Relaxed surfaces of SBi6Te2 (P-3m1)

Miller indices refer to the conventional cell with roughly a = 4.4 Å, c = 17.6 Å. A slab's termination, or an adsorbate's site, needn't be the most stable one. Unless it was free, the lattice is the bulk crystal's, which may come from another functional.

A (0001) slab (6 Bi, 1 S and 2 Te atoms), relaxed in r2SCAN+D4 with the first 4 atoms held:
9
Lattice="4.3887 0 0 -2.1943 3.8007 0 0 0 29.9093" pbc="T T F"
Bi 0 2.534 12.242
Te 2.194 1.267 13.958
Bi 0 0 16.686
Bi 0 2.534 18.351
Te 0 2.534 7.219
Bi 2.194 1.267 8.912
S 0 0 10.609
Bi 2.194 1.267 21.023
Bi 0 0 22.689

A (0 1 -1 12) slab (48 Bi, 8 S and 16 Te atoms), relaxed in r2SCAN+D4 with the first 46 atoms held:
72
Lattice="4.3887 0 0 0 49.0976 0 0 0 30.6877" pbc="T T F"
Te 0 45.498 11.604
Bi 0 1.743 11.886
Bi 0 34.457 11.932
S 0 7.061 12.231
Bi 0 39.781 12.262
Bi 0 28.763 12.53
Bi 0 12.379 12.576
Te 0 17.722 12.859
Te 2.194 49.029 13.011
Bi 2.194 5.274 13.293
Bi 2.194 37.987 13.339
S 2.194 10.592 13.638
Bi 2.194 26.97 13.608
Bi 2.194 43.311 13.669
Bi 2.194 32.294 13.937
Bi 2.194 15.91 13.983
Te 2.194 21.252 14.266
Te 0 3.462 14.418
Bi 0 8.805 14.701
Bi 0 41.518 14.747
S 0 14.123 15.045
Bi 0 30.501 15.015
Bi 0 46.842 15.076
Bi 0 35.825 15.344
Bi 0 19.44 15.39
Te 0 24.783 15.673
Te 2.194 6.993 15.825
Bi 2.194 12.335 16.108
Bi 2.194 45.049 16.154
Bi 2.194 34.031 16.422
Bi 2.194 1.275 16.483
S 2.194 17.653 16.453
Bi 2.194 22.971 16.798
Bi 2.194 39.355 16.751
Te 2.194 28.314 17.08
Te 0 10.523 17.232
Bi 0 15.866 17.515
Bi 0 48.579 17.561
Bi 0 37.562 17.829
Bi 0 4.806 17.89
S 0 21.184 17.86
Bi 0 26.502 18.205
Bi 0 42.886 18.159
Te 2.194 14.054 18.639
Bi 2.194 19.397 18.922
Bi 2.194 3.012 18.968
Te 0 3.713 7.209
Bi 2.194 1.9 8.46
Te 2.194 7.195 8.606
S 0 0.257 9.545
Bi 0 32.631 9.519
Bi 0 5.413 9.654
Te 0 10.675 10.041
S 2.194 3.369 10.629
Bi 2.194 47.273 10.633
Bi 2.194 31.001 10.726
Bi 2.194 36.253 10.866
Bi 2.194 8.887 11.163
Te 2.194 14.181 11.462
Bi 2.194 8.287 18.864
S 2.194 24.486 19.196
Bi 2.194 41.087 19.238
Bi 2.194 46.329 19.59
Te 0 17.602 20.016
Bi 0 22.724 20.071
Bi 0 6.735 20.209
Bi 0 44.55 20.681
Bi 0 0.69 20.874
Te 2.194 21.028 21.428
Bi 2.194 4.32 21.969
Bi 2.194 48.077 22.056
Bi 0 2.685 23.18

A (01-13) slab (24 Bi, 4 S and 8 Te atoms), relaxed in r2SCAN+D4 with the first 9 atoms held:
36
Lattice="4.3887 0 0 -2.1943 21.4576 0 0 0 27.3125" pbc="T T F"
Te 0 19.281 13.482
Bi 2.194 21.408 13.643
Bi 0 14.213 13.669
S 2.194 2.02 13.84
Bi 0 9.2 13.823
Bi 2.194 16.297 13.858
Bi 0 4.089 14.038
Bi 2.194 11.284 14.011
Te 2.194 6.216 14.199
Te 2.194 1.625 7.495
Bi 0 9.573 7.539
Bi 2.194 11.626 7.601
S 0 19.018 7.648
Bi 2.194 20.829 7.622
Bi 0 4.489 7.679
Bi 2.194 6.569 7.667
Bi 0 18.692 10.202
S 2.194 21.026 10.232
Bi 2.194 1.648 10.443
Te 2.194 16.686 10.399
Te 0 3.824 10.615
Bi 0 8.981 10.629
Bi 0 13.927 10.554
Bi 2.194 6.874 10.677
Bi 2.194 11.874 10.677
Bi 0 18.731 16.495
Te 0 0.159 16.697
Bi 2.194 2.29 16.651
Bi 0 13.727 16.886
Bi 2.194 16.682 16.89
S 0 4.305 17.059
Te 0 8.572 17.142
Bi 2.194 11.698 17.063
Bi 2.194 6.544 17.196
Bi 0 4.4 19.765
Te 2.194 2.467 19.901

A (01-13) slab (36 Bi, 6 S and 12 Te atoms), relaxed in r2SCAN+D4 with the first 9 atoms held:
54
Lattice="4.3887 0 0 -2.1943 21.4576 0 0 0 33.752" pbc="T T F"
Te 2.194 21.301 16.701
Bi 2.194 1.97 16.863
Bi 2.194 16.233 16.889
Bi 2.194 11.22 17.043
S 0 4.039 17.06
Bi 0 18.316 17.078
Bi 0 13.303 17.231
Bi 2.194 6.109 17.257
Te 0 8.235 17.419
Te 2.194 1.605 7.709
Bi 2.194 6.509 7.695
Bi 0 9.529 7.664
Bi 2.194 11.569 7.671
Bi 2.194 20.777 7.737
Bi 0 4.423 7.793
S 0 19 7.868
S 2.194 20.993 10.342
Te 2.194 16.728 10.478
Bi 0 18.761 10.461
Bi 2.194 1.584 10.641
Bi 2.194 6.788 10.704
Bi 2.194 11.84 10.713
Bi 0 13.924 10.66
Te 0 3.773 10.781
Bi 0 8.889 10.783
Bi 0 14.151 13.688
Bi 2.194 16.258 13.726
Bi 2.194 21.335 13.697
Te 0 19.247 13.822
Bi 0 9.06 13.954
Bi 2.194 11.118 13.976
Bi 0 4.041 14.125
S 2.194 2.024 14.164
Te 2.194 6.143 14.158
Bi 2.194 15.5 20.245
Te 2.194 2.147 20.295
Bi 0 4.326 20.267
Bi 0 13.409 20.293
Bi 0 18.5 20.273
Bi 2.194 20.61 20.251
S 2.194 6.349 20.429
Bi 0 8.453 20.442
Te 2.194 10.561 20.454
Bi 2.194 1.515 23.256
Te 0 4.435 23.327
Bi 2.194 6.539 23.279
Bi 2.194 15.767 23.287
Bi 0 17.84 23.312
Bi 2.194 20.89 23.271
S 0 8.57 23.434
Bi 2.194 10.86 23.631
Te 0 12.814 23.956
Bi 0 8.949 26.047
Te 2.194 7.033 26.498

A (01-13) slab (36 Bi, 6 S and 12 Te atoms), relaxed in r2SCAN+D4 with the first 9 atoms held:
54
Lattice="4.3887 0 0 -2.1943 21.4576 0 0 0 33.752" pbc="T T F"
Te 2.194 21.301 16.701
Bi 2.194 1.97 16.863
Bi 2.194 16.233 16.889
Bi 2.194 11.22 17.043
S 0 4.039 17.06
Bi 0 18.316 17.078
Bi 0 13.303 17.231
Bi 2.194 6.109 17.257
Te 0 8.235 17.419
Bi 0 9.628 7.601
Bi 2.194 11.667 7.642
Te 2.194 1.692 7.721
Bi 2.194 6.581 7.691
Bi 2.194 20.852 7.746
Bi 0 4.493 7.773
S 0 19.085 7.851
Bi 0 18.823 10.45
S 2.194 21.06 10.35
Te 2.194 16.794 10.455
Bi 2.194 1.661 10.645
Bi 0 14 10.644
Bi 2.194 6.865 10.69
Bi 0 8.964 10.723
Bi 2.194 11.913 10.694
Te 0 3.845 10.781
Bi 0 14.202 13.667
Bi 2.194 16.303 13.725
Bi 2.194 21.345 13.705
Te 0 19.269 13.797
Bi 0 9.142 13.87
Bi 2.194 11.193 13.939
Bi 0 4.069 14.137
S 2.194 2.056 14.189
Te 2.194 6.182 14.182
Bi 2.194 15.483 20.245
Te 2.194 2.177 20.337
Te 2.194 10.575 20.325
Bi 0 13.397 20.277
Bi 0 18.49 20.268
Bi 2.194 20.601 20.28
Bi 0 4.388 20.36
S 2.194 6.355 20.406
Bi 0 8.519 20.393
Bi 2.194 1.522 23.257
Bi 2.194 6.661 23.332
Bi 2.194 15.698 23.296
Bi 0 17.779 23.302
Bi 2.194 20.884 23.29
Te 0 4.517 23.379
S 0 8.675 23.371
Bi 2.194 11.052 23.793
Te 0 12.884 24.539
Bi 0 9.209 25.92
Te 2.194 7.154 26.415

A (02-23) slab (36 Bi, 6 S and 12 Te atoms), relaxed in r2SCAN+D4 with the first 22 atoms held:
54
Lattice="4.3887 0 0 -2.1943 38.1011 0 0 0 26.3483" pbc="T T F"
Bi 2.194 1.952 11.17
Bi 2.194 27.4 11.155
Bi 2.194 17.667 11.552
Bi 0 30.32 11.567
Te 0 3.968 11.865
Bi 2.194 6.95 12.258
S 0 19.619 12.268
Bi 2.194 32.288 12.277
Te 0 35.27 12.67
Bi 0 8.918 12.968
Bi 2.194 21.571 12.983
Bi 2.194 11.838 13.38
Bi 2.194 37.286 13.365
Te 0 23.587 13.678
S 2.194 1.137 14.081
Bi 0 13.806 14.091
Bi 2.194 26.57 14.071
Te 2.194 16.789 14.483
Bi 0 3.089 14.796
Bi 0 28.537 14.781
Bi 0 18.805 15.179
Bi 2.194 31.458 15.193
Te 2.194 14.461 7.404
Bi 0 16.281 8.173
Bi 2.194 28.488 8.229
Bi 0 30.54 8.539
Bi 0 5.038 9.102
S 2.194 18.477 9.083
Bi 2.194 7.144 9.236
Te 2.194 33.998 9.373
Bi 0 20.492 9.57
Bi 0 35.993 9.788
Bi 0 10.213 9.986
Te 2.194 22.553 9.977
Bi 2.194 12.254 10.246
Bi 0 25.37 10.66
S 0 0.029 10.754
Te 0 15.554 11.045
Te 2.194 5.202 15.303
S 2.194 20.728 15.594
Bi 0 33.488 15.688
Bi 0 8.503 16.102
Bi 2.194 10.544 16.362
Te 2.194 36.305 16.371
Bi 0 22.865 16.56
Bi 2.194 0.265 16.778
Te 2.194 24.86 16.975
Bi 0 13.613 17.112
Bi 2.194 15.718 17.247
S 0 2.28 17.265
Bi 0 28.318 17.809
Bi 2.194 30.37 18.119
Bi 2.194 4.475 18.176
Te 0 6.296 18.945

A (01-11) slab (18 Bi, 3 S and 6 Te atoms), relaxed in r2SCAN+D4 with the first 11 atoms held:
27
Lattice="4.3887 0 0 -2.1943 18.5706 0 0 0 25.4839" pbc="T T F"
Te 0 3.811 10.813
Te 0 15.537 10.95
Bi 2.194 6.741 11.495
Bi 2.194 17.476 11.839
Bi 0 8.63 12.394
S 2.194 0.778 12.742
Bi 2.194 11.496 13.089
Bi 0 2.651 13.645
Bi 0 13.385 13.989
Te 2.194 4.589 14.534
Te 2.194 16.315 14.671
Te 2.194 14.775 7.259
Bi 0 5.175 8.182
Bi 0 16.509 8.158
Bi 2.194 7.256 8.526
S 0 0.001 9.435
Bi 0 10.225 9.553
Bi 2.194 1.798 9.973
Bi 2.194 12.211 10.018
Bi 0 7.915 15.465
Bi 0 18.328 15.511
Bi 2.194 9.901 15.93
S 0 1.555 16.049
Bi 0 12.87 16.958
Bi 2.194 3.617 17.326
Bi 2.194 14.951 17.302
Te 0 5.351 18.225

A (01-12) slab (18 Bi, 3 S and 6 Te atoms), relaxed in r2SCAN+D4 with the first 11 atoms held:
27
Lattice="4.3887 0 0 0 19.7029 0 0 0 24.8631" pbc="T T F"
Te 0 4.081 10.62
Bi 2.194 7.087 10.736
Bi 0 9.112 11.263
Bi 2.194 12.057 11.404
Bi 0 14.082 11.931
Te 2.194 17.088 12.047
Bi 0 19.16 12.554
S 2.194 1.466 13.087
Bi 0 3.476 13.62
Te 2.194 5.547 14.127
Bi 0 8.553 14.243
Bi 2.194 6.959 7.727
Bi 0 4.846 7.784
Bi 0 10.048 8.177
Bi 2.194 12.074 8.302
Te 0 15.566 8.669
Bi 2.194 17.51 9.046
S 0 0.033 9.874
Bi 2.194 1.935 10.076
Bi 2.194 10.616 14.495
Bi 0 13.761 14.952
Bi 2.194 15.817 15.06
Te 0 18.512 15.651
Bi 2.194 0.899 15.861
S 0 2.882 16.168
Bi 2.194 5.092 17.023
Te 0 7.012 17.51

A (01-12) slab (18 Bi, 3 S and 6 Te atoms), relaxed in r2SCAN+D4 with the first 11 atoms held:
27
Lattice="4.3887 0 0 0 19.7029 0 0 0 24.8381" pbc="T T F"
Bi 0 9.112 10.595
Bi 2.194 12.057 10.736
Bi 0 14.082 11.263
Te 2.194 17.088 11.379
Bi 0 19.16 11.886
S 2.194 1.466 12.419
Bi 0 3.476 12.952
Te 2.194 5.547 13.459
Bi 0 8.553 13.575
Bi 2.194 10.578 14.102
Bi 0 13.524 14.243
Bi 0 9.918 7.582
Bi 2.194 11.991 7.704
Te 0 15.514 8.236
Bi 2.194 17.557 8.464
S 0 19.7 9.258
Bi 2.194 2.061 9.578
Te 0 4.122 9.794
Bi 2.194 7.048 10.278
Bi 2.194 15.587 14.56
Te 0 18.514 15.044
Bi 2.194 0.872 15.26
S 0 2.936 15.58
Bi 2.194 5.078 16.374
Te 0 7.122 16.602
Bi 2.194 10.645 17.135
Bi 0 12.718 17.256

A (0 1 -1 11) slab (42 Bi, 7 S and 14 Te atoms), relaxed in r2SCAN+D4 with the first 36 atoms held:
63
Lattice="4.3887 0 0 -2.1943 45.5887 0 0 0 29.1332" pbc="T T F"
Bi 0 1.666 11.827
Te 2.194 14.122 11.776
Bi 2.194 25.168 11.789
Bi 2.194 36.188 11.861
S 0 6.971 12.336
Bi 0 12.276 12.845
Bi 0 23.342 12.811
Bi 0 34.363 12.883
Te 0 45.409 12.895
Bi 2.194 5.152 13.342
Te 0 17.607 13.292
Bi 0 28.654 13.304
Bi 0 39.674 13.376
S 2.194 10.457 13.851
Bi 2.194 26.828 14.326
Te 0 3.306 14.41
Bi 2.194 15.761 14.36
Bi 2.194 37.848 14.398
Te 2.194 21.093 14.807
Bi 2.194 32.139 14.82
Bi 0 8.637 14.858
Bi 2.194 43.16 14.892
S 0 13.942 15.367
Bi 0 30.313 15.841
Te 2.194 6.792 15.926
Bi 0 19.247 15.875
Bi 0 41.334 15.913
Te 0 24.578 16.323
Bi 0 35.625 16.335
Bi 2.194 1.056 16.407
Bi 2.194 12.123 16.373
S 2.194 17.428 16.882
Te 0 10.277 17.441
Bi 2.194 22.732 17.391
Bi 2.194 33.799 17.357
Bi 2.194 44.819 17.429
Te 0 3.76 7.196
Bi 2.194 1.922 8.345
Te 2.194 7.187 8.742
Bi 2.194 29.191 8.956
S 0 0.266 9.462
Bi 0 5.366 9.732
Bi 0 27.502 10.08
Te 0 10.651 10.265
Bi 0 32.758 10.336
Bi 0 43.801 10.436
S 2.194 3.303 10.607
Bi 2.194 8.822 11.332
Bi 2.194 30.976 11.409
Te 2.194 42.061 11.507
Bi 0 4.574 17.497
Bi 2.194 39.017 17.858
Bi 0 15.437 17.963
S 0 20.648 18.33
Bi 2.194 2.939 18.761
Bi 0 37.212 18.904
Te 2.194 13.658 19.005
Bi 2.194 18.844 19.14
Bi 0 42.422 19.304
Bi 0 0.406 20.409
Bi 2.194 40.659 20.401
Te 0 17.1 20.452
Bi 0 44.348 21.644

A (01-15) slab (24 Bi, 4 S and 8 Te atoms), relaxed in r2SCAN+D4 with the first 16 atoms held:
36
Lattice="4.3887 0 0 -2.1943 26.2975 0 0 0 24.0451" pbc="T T F"
Te 2.194 24.961 10.029
Bi 0 9.034 10.185
Bi 0 22.859 10.393
S 2.194 20.804 10.709
Bi 0 18.749 11.025
Bi 2.194 6.277 11.233
Te 2.194 16.648 11.389
Bi 0 4.211 11.561
Bi 0 13.847 12.484
Te 2.194 1.41 12.657
Bi 2.194 11.78 12.812
Bi 2.194 25.606 13.021
S 0 23.551 13.336
Bi 2.194 21.496 13.652
Bi 0 9.024 13.861
Te 0 19.395 14.016
Bi 0.001 7.901 7.341
Te -0.003 22.242 7.484
Bi 2.195 5.962 7.955
Bi 2.197 20.159 8.033
S -0.001 18.198 8.318
Bi 2.197 15.92 8.441
Bi 0 3.171 8.703
Te 0.001 13.969 8.854
Bi 2.194 1.257 9.432
Bi 2.194 11.051 9.765
Bi 2.195 7.007 14.28
Bi 2.194 16.801 14.613
Te -0.001 4.089 15.191
Bi 0 14.887 15.342
Bi 2.192 2.137 15.604
S 2.196 26.157 15.727
Bi -0.002 24.196 16.012
Bi 2.194 12.096 16.09
Te 2.197 22.113 16.561
Bi -0.001 10.157 16.704

A (11-23) slab (60 Bi, 10 S and 20 Te atoms), relaxed in r2SCAN+D4 with the first 36 atoms held:
90
Lattice="15.2029 0 0 3.8007 19.3328 0 0 0 24.7761" pbc="T T F"
Te 5.068 1.669 10.439
Te 12.669 1.669 10.439
Bi 8.868 9.05 10.778
Bi 16.47 9.05 10.778
Bi 5.068 15.541 10.795
Bi 12.669 15.541 10.795
Bi 3.801 10.616 11.345
Bi 11.402 10.616 11.345
Bi 7.601 4.234 11.368
Bi 15.203 4.234 11.368
S 7.601 17.091 11.356
S 15.203 17.091 11.356
Bi 2.534 5.799 11.935
Bi 10.135 5.799 11.935
Bi 10.135 18.641 11.918
Bi 17.737 18.641 11.918
Te 6.335 13.181 12.274
Te 13.936 13.181 12.274
Te 1.267 0.921 12.502
Te 8.868 0.921 12.502
Bi 5.068 8.303 12.841
Bi 12.669 8.303 12.841
Bi 8.868 14.794 12.858
Bi 16.47 14.794 12.858
Bi 3.801 3.487 13.431
Bi 11.402 3.487 13.431
Bi 7.601 9.869 13.408
Bi 15.203 9.869 13.408
S 3.801 16.344 13.42
S 11.402 16.344 13.42
Bi 6.335 5.052 13.998
Bi 13.936 5.052 13.998
Bi 6.335 17.894 13.981
Bi 13.936 17.894 13.981
Te 2.534 12.434 14.337
Te 10.135 12.434 14.337
Bi 7.511 5.333 7.387
S 7.793 18.473 7.55
Bi 9.586 7.397 7.882
Bi 6.435 0.784 8.015
Bi 14.149 0.82 8.061
Bi 2.203 7.24 8.137
Te 1.409 2.391 8.194
Te 13.766 14.842 8.203
Te 6.239 14.74 8.256
Te 8.783 2.795 8.437
Bi 15.038 5.469 8.404
Bi 12.633 10.268 8.608
Bi 5.228 9.773 8.889
Bi 15.92 16.716 8.867
Bi 8.598 16.35 8.956
S 11.368 18.144 9.142
Bi 11.354 5.407 9.164
S 3.712 18.08 9.173
Bi 3.812 5.033 9.263
Bi 10.29 0.008 9.54
Bi 2.576 0.067 9.539
Bi 7.388 11.653 9.721
Bi 13.411 7.559 9.783
Bi 15.046 11.672 9.777
Bi 6.277 6.65 9.896
Te 17.752 14.044 10.248
Te 10.236 13.87 10.353
Te 4.967 0.233 14.424
Te 12.654 0.058 14.528
Bi 8.926 7.453 14.88
Bi 15.36 2.431 14.999
Bi 1.792 6.544 14.993
Bi 7.815 2.45 15.055
Bi 12.627 14.036 15.237
Bi 4.913 14.095 15.236
Bi 11.391 9.069 15.513
Bi 3.849 8.695 15.612
S 7.636 15.291 15.635
S 15.292 15.355 15.603
Bi 10.405 17.085 15.82
Bi 9.975 4.33 15.887
Bi 18.287 16.719 15.909
Bi 2.57 3.834 16.168
Te 6.42 11.308 16.339
Bi 15.368 8.634 16.372
Te 12.764 18.695 16.52
Bi 13 6.862 16.639
Te 13.794 11.712 16.582
Te 5.238 18.593 16.573
Bi 16.257 13.283 16.715
Bi 8.768 13.318 16.761
Bi 5.617 6.705 16.894
S 11.21 14.962 17.226
Bi 7.692 8.769 17.389

A (01-13) slab (48 Bi, 8 S and 16 Te atoms), relaxed in r2SCAN+D4 with the first 18 atoms held:
72
Lattice="8.7774 0 0 -2.1943 21.4576 0 0 0 27.374" pbc="T T F"
Te 2.194 21.301 13.328
Te 6.583 21.301 13.328
Bi 2.194 1.97 13.49
Bi 6.583 1.97 13.49
Bi 2.194 16.233 13.516
Bi 6.583 16.233 13.516
S 0 4.039 13.687
S 4.389 4.039 13.687
Bi 2.194 11.22 13.669
Bi 6.583 11.22 13.669
Bi 0 18.316 13.705
Bi 4.389 18.316 13.705
Bi 2.194 6.109 13.884
Bi 6.583 6.109 13.884
Bi 0 13.303 13.858
Bi 4.389 13.303 13.858
Te 0 8.235 14.046
Te 4.389 8.235 14.046
Te 0.001 3.773 7.523
Te 4.388 3.846 7.542
S 6.584 21.315 7.546
Bi 2.058 1.658 7.649
Bi 6.721 1.658 7.648
Bi 2.19 6.74 7.646
Bi 6.588 6.739 7.646
Bi 0 8.817 7.672
Bi 4.389 8.773 7.68
Te 0.049 18.888 10.136
Te 4.338 18.888 10.134
Bi 6.582 20.848 10.181
S 2.135 1.798 10.284
S 6.641 1.797 10.284
Bi 2.194 20.895 10.299
Bi 2.19 15.866 10.443
Bi 6.585 15.87 10.445
Bi 4.389 3.824 10.479
Bi 2.204 11.023 10.621
Bi 6.573 11.024 10.621
Bi -0.003 13.847 10.648
Bi 4.39 13.856 10.644
Te 2.205 6.018 10.655
Te 6.573 6.018 10.655
Bi -0.001 8.957 10.694
Bi 0 3.826 10.757
Bi 4.389 8.936 10.753
Bi 4.389 4.252 16.617
Bi 6.583 20.6 16.621
Te 2.184 2.061 16.719
Te 6.594 2.061 16.719
Bi 2.197 15.689 16.726
Bi 6.582 15.68 16.73
Bi 2.195 20.579 16.68
Bi -0.01 18.513 16.753
Bi 4.399 18.513 16.753
Bi 0 4.254 16.895
Bi 0.004 13.671 16.931
Bi 4.387 13.666 16.929
S 2.254 6.281 17.089
S 6.525 6.281 17.09
Bi 0.001 8.641 17.075
Bi 4.39 8.688 17.193
Te 2.146 10.648 17.238
Te 6.633 10.648 17.24
Bi 2.199 1.339 19.728
Bi 6.578 1.339 19.728
Bi 2.33 6.42 19.725
Bi 6.445 6.42 19.726
Bi 2.195 20.719 19.702
Bi 6.582 20.763 19.694
Te 0 4.232 19.832
S 4.388 8.221 19.827
Te 4.388 4.305 19.851

A (0 1 -1 10) slab (42 Bi, 7 S and 14 Te atoms), relaxed in r2SCAN+D4 with the first 39 atoms held:
63
Lattice="4.3887 0 0 0 42.1304 0 0 0 30.5838" pbc="T T F"
Bi 0 1.575 11.752
Te 2.194 14.024 12.15
Bi 2.194 30.783 12.343
S 0 6.858 12.451
Bi 2.194 25.062 12.559
Te 2.194 41.822 12.753
Bi 2.194 36.073 13.028
Bi 0 12.14 13.151
Bi 2.194 5.003 13.392
Bi 0 23.201 13.515
Te 0 17.452 13.789
Bi 0 34.212 13.983
S 2.194 10.286 14.091
Bi 0 28.491 14.199
Te 0 3.12 14.393
Bi 0 39.502 14.668
Bi 2.194 15.569 14.79
Bi 0 8.432 15.032
Bi 2.194 26.63 15.155
Te 2.194 20.881 15.429
Bi 2.194 37.641 15.623
S 0 13.715 15.731
Bi 2.194 31.92 15.839
Te 2.194 6.549 16.033
Bi 2.194 0.8 16.307
Bi 0 18.998 16.43
Bi 2.194 11.861 16.671
Bi 0 30.059 16.794
Te 0 24.31 17.069
Bi 0 41.069 17.263
S 2.194 17.144 17.371
Bi 0 35.349 17.479
Te 0 9.978 17.673
Bi 0 4.229 17.947
Bi 2.194 22.427 18.07
Bi 0 15.29 18.311
Bi 2.194 33.487 18.434
Bi 2.194 2.368 18.903
S 0 20.573 19.011
Te 0 3.881 7.202
Bi 2.194 1.995 8.329
Te 2.194 7.244 8.84
S 0 0.286 9.299
Bi 0 5.396 9.766
Bi 2.194 29.13 9.814
Bi 2.194 40.292 10.226
Te 0 10.608 10.508
S 2.194 3.299 10.602
Bi 0 27.436 10.935
Te 0 38.476 11.08
Bi 0 32.651 11.4
Bi 2.194 8.749 11.507
Bi 2.194 38.689 19.131
Bi 2.194 7.638 19.157
Te 2.194 13.424 19.285
Bi 2.194 18.633 19.649
Bi 0 36.845 20.104
Bi 0 5.997 20.391
Bi 0 42.055 20.645
Te 0 16.862 20.88
Bi 2.194 40.269 21.709
Bi 2.194 3.476 21.988
Bi 0 1.759 23.079

A (01-16) slab (30 Bi, 5 S and 10 Te atoms), relaxed in r2SCAN+D4 with the first 25 atoms held:
45
Lattice="4.3887 0 0 0 29.1626 0 0 0 29.6996" pbc="T T F"
Te 2.194 28.056 11.701
Te 0 10.022 11.968
Bi 2.194 7.962 12.52
Bi 2.194 17.714 12.481
S 0 5.944 13.019
Bi 0 15.686 12.993
Bi 0 25.365 13.045
Bi 2.194 3.926 13.519
Bi 2.194 23.337 13.557
Te 0 1.866 14.071
Te 2.194 12.994 14.337
Bi 0 10.934 14.889
Bi 0 20.686 14.85
S 2.194 8.916 15.388
Bi 2.194 18.658 15.363
Bi 2.194 28.337 15.414
Bi 0 6.898 15.888
Bi 0 26.309 15.926
Te 2.194 4.838 16.44
Te 0 15.966 16.706
Bi 2.194 23.658 17.219
Bi 2.194 13.906 17.258
Bi 0 21.63 17.732
Bi 0 2.147 17.783
S 0 11.888 17.757
Te 0 4.23 7.193
Bi 2.194 2.151 7.805
S 0 0.23 8.407
Bi 2.194 27.061 8.914
Te 0 25.117 9.342
Te 2.194 7.091 9.623
Bi 0 5.065 10.085
S 2.194 2.881 10.331
Bi 2.194 22.261 10.722
Bi 0 0.917 11
Bi 0 20.338 11.387
Bi 2.194 9.927 17.958
Bi 2.194 0.155 18.416
Te 0 7.95 18.765
Bi 0 26.575 19.443
Bi 2.194 5.27 19.642
Bi 2.194 24.61 20.101
Bi 0 3.415 20.527
Bi 2.194 0.625 21.619
Bi 0 27.838 22.231

A (0 1 -1 10) slab (42 Bi, 7 S and 14 Te atoms), relaxed in r2SCAN+D4 with the first 27 atoms held:
63
Lattice="4.3887 0 0 0 42.1304 0 0 0 28.1822" pbc="T T F"
Bi 0 1.575 11.752
Bi 2.194 19.772 11.875
Te 2.194 14.024 12.15
Bi 2.194 30.783 12.343
S 0 6.858 12.451
Bi 2.194 25.062 12.559
Te 2.194 41.822 12.753
Bi 2.194 36.073 13.028
Bi 0 12.14 13.151
Bi 2.194 5.003 13.392
Bi 0 23.201 13.515
Te 0 17.452 13.789
Bi 0 34.212 13.983
S 2.194 10.286 14.091
Bi 0 28.491 14.199
Te 0 3.12 14.393
Bi 0 39.502 14.668
Bi 2.194 15.569 14.79
Bi 0 8.432 15.032
Bi 2.194 26.63 15.155
Te 2.194 20.881 15.429
Bi 2.194 37.641 15.623
S 0 13.715 15.731
Bi 2.194 31.92 15.839
Te 2.194 6.549 16.033
Bi 2.194 0.8 16.307
Bi 0 18.998 16.43
Te 0 3.888 7.186
Bi 2.194 2.009 8.296
Bi 0 25.725 8.279
Te 2.194 7.236 8.847
S 0 0.34 9.33
Bi 2.194 23.97 9.298
Bi 2.194 18.031 9.432
Bi 2.194 29.252 9.748
Bi 0 5.382 9.772
Bi 2.194 40.286 10.218
Te 0 10.609 10.498
S 2.194 3.295 10.61
Bi 0 16.372 10.675
Bi 0 27.448 10.777
Bi 0 21.625 10.92
Te 0 38.44 10.982
Bi 0 32.638 11.391
Bi 2.194 8.753 11.501
Bi 2.194 11.819 16.681
Bi 0 30.065 16.792
Te 0 24.263 17.2
Bi 0 41.078 17.262
Bi 0 35.254 17.406
Bi 0 4.201 17.507
S 2.194 17.277 17.572
Te 0 9.964 17.684
Bi 2.194 22.417 17.965
Bi 0 15.191 18.411
Bi 2.194 33.451 18.435
Bi 2.194 2.541 18.75
S 0 20.233 18.852
Bi 2.194 38.733 18.885
Te 2.194 13.337 19.335
Bi 2.194 18.563 19.886
Bi 0 36.978 19.904
Te 0 16.684 20.996

A (0 1 -1 11) slab (42 Bi, 7 S and 14 Te atoms), relaxed in r2SCAN+D4 with the first 27 atoms held:
63
Lattice="4.3887 0 0 -2.1943 45.5887 0 0 0 27.7022" pbc="T T F"
Bi 0 1.666 11.827
Te 2.194 14.122 11.776
Bi 2.194 25.168 11.789
Bi 2.194 36.188 11.861
S 0 6.971 12.336
Bi 0 12.276 12.845
Bi 0 23.342 12.811
Bi 0 34.363 12.883
Te 0 45.409 12.895
Bi 2.194 5.152 13.342
Te 0 17.607 13.292
Bi 0 28.654 13.304
Bi 0 39.674 13.376
S 2.194 10.457 13.851
Bi 2.194 26.828 14.326
Te 0 3.306 14.41
Bi 2.194 15.761 14.36
Bi 2.194 37.848 14.398
Te 2.194 21.093 14.807
Bi 2.194 32.139 14.82
Bi 0 8.637 14.858
Bi 2.194 43.16 14.892
S 0 13.942 15.367
Bi 0 30.313 15.841
Te 2.194 6.792 15.926
Bi 0 19.247 15.875
Bi 0 41.334 15.913
Te 0 3.825 7.169
Bi 2.194 1.992 8.356
Te 2.194 7.228 8.713
Bi 2.194 18.138 9.015
Bi 2.194 29.136 9.013
S 0 0.366 9.451
Bi 0 5.402 9.699
Bi 0 27.394 10.048
Te 0 10.649 10.247
Bi 0 21.802 10.208
Bi 0 16.495 10.277
Bi 0 32.687 10.36
Bi 0 43.791 10.411
S 2.194 3.367 10.625
Te 2.194 41.976 11.232
Bi 2.194 8.832 11.311
Bi 2.194 20.056 11.339
Bi 2.194 30.941 11.463
Bi 0 35.561 16.24
Bi 2.194 0.857 16.363
Bi 2.194 12.081 16.392
Te 0 24.526 16.471
S 2.194 17.546 17.077
Bi 2.194 22.711 17.291
Bi 2.194 33.815 17.342
Bi 0 4.418 17.426
Te 0 10.265 17.456
Bi 2.194 44.7 17.494
Bi 2.194 39.108 17.654
Bi 0 15.511 18.003
S 0 20.547 18.252
Bi 2.194 2.775 18.687
Bi 0 37.366 18.689
Te 2.194 13.685 18.989
Bi 2.194 18.921 19.347
Te 0 17.088 20.534
